Relaxed crystal structures

Y24FeSi7 (Pm), relaxed in r2SCAN:
{"group": "Pm", "cell": {"a": 7.653, "b": 9.26, "c": 12.658, "beta": 90.3}, "sites": [["Fe", "1a", 0.3736, 0, 0.4826], ["Si", "1a", 0.3761, 0, 0.9648], ["Si", "1a", 0.8766, 0, 0.2868], ["Si", "1a", 0.8765, 0, 0.7819], ["Si", "1b", 0.125, 0.5, 0.219], ["Si", "1b", 0.1199, 0.5, 0.7165], ["Si", "1b", 0.6242, 0.5, 0.0361], ["Si", "1b", 0.6169, 0.5, 0.5306], ["Y", "1a", 0.0343, 0, 0.0696], ["Y", "1a", 0.0252, 0, 0.5586], ["Y", "1a", 0.5389, 0, 0.1793], ["Y", "1a", 0.5286, 0, 0.6894], ["Y", "1b", 0.4695, 0.5, 0.3132], ["Y", "1b", 0.4637, 0.5, 0.8188], ["Y", "1b", 0.9632, 0.5, 0.4323], ["Y", "1b", 0.9648, 0.5, 0.9334], ["Y", "2c", 0.1896, 0.1827, 0.329], ["Y", "2c", 0.1717, 0.1946, 0.8271], ["Y", "2c", 0.6624, 0.1907, 0.4214], ["Y", "2c", 0.678, 0.193, 0.9252], ["Y", "2c", 0.3234, 0.3077, 0.0769], ["Y", "2c", 0.3211, 0.3039, 0.578], ["Y", "2c", 0.8274, 0.3063, 0.1768], ["Y", "2c", 0.8169, 0.309, 0.674]]}

Y23ScFeSi7 (P1), relaxed in r2SCAN:
{"group": "P1", "cell": {"a": 7.646, "b": 9.225, "c": 12.58, "alpha": 90.25, "beta": 90.21, "gamma": 89.93}, "sites": [["Fe", "1a", 0.3718, 0.0065, 0.4849], ["Si", "1a", 0.3768, 0.9994, 0.9629], ["Si", "1a", 0.8766, 0.0013, 0.2882], ["Si", "1a", 0.8766, 0.9982, 0.7815], ["Si", "1a", 0.1252, 0.5009, 0.2217], ["Si", "1a", 0.1212, 0.4919, 0.708], ["Si", "1a", 0.6245, 0.4991, 0.0359], ["Si", "1a", 0.6116, 0.4947, 0.5333], ["Y", "1a", 0.0347, 0.0003, 0.069], ["Y", "1a", 0.0254, 0.0036, 0.5582], ["Y", "1a", 0.5388, -0.0001, 0.1792], ["Y", "1a", 0.5256, 0.0014, 0.6903], ["Y", "1a", 0.4715, 0.5018, 0.3129], ["Y", "1a", 0.4634, 0.4952, 0.815], ["Y", "1a", 0.966, 0.4976, 0.4374], ["Y", "1a", 0.9653, 0.4968, 0.93], ["Y", "1a", 0.1894, 0.1858, 0.3312], ["Y", "1a", 0.1908, 0.8192, 0.3294], ["Y", "1a", 0.1746, 0.1928, 0.8216], ["Y", "1a", 0.1711, 0.8027, 0.8266], ["Y", "1a", 0.6574, 0.194, 0.4221], ["Y", "1a", 0.661, 0.812, 0.4226], ["Y", "1a", 0.6798, 0.1914, 0.9271], ["Y", "1a", 0.6786, 0.8039, 0.9241], ["Y", "1a", 0.3214, 0.3069, 0.0762], ["Y", "1a", 0.3228, 0.6913, 0.0761], ["Sc", "1a", 0.3262, 0.3031, 0.5778], ["Y", "1a", 0.3216, 0.6948, 0.5774], ["Y", "1a", 0.8278, 0.3063, 0.1778], ["Y", "1a", 0.8296, 0.6948, 0.1767], ["Y", "1a", 0.8124, 0.3053, 0.6743], ["Y", "1a", 0.8173, 0.6897, 0.6732]]}
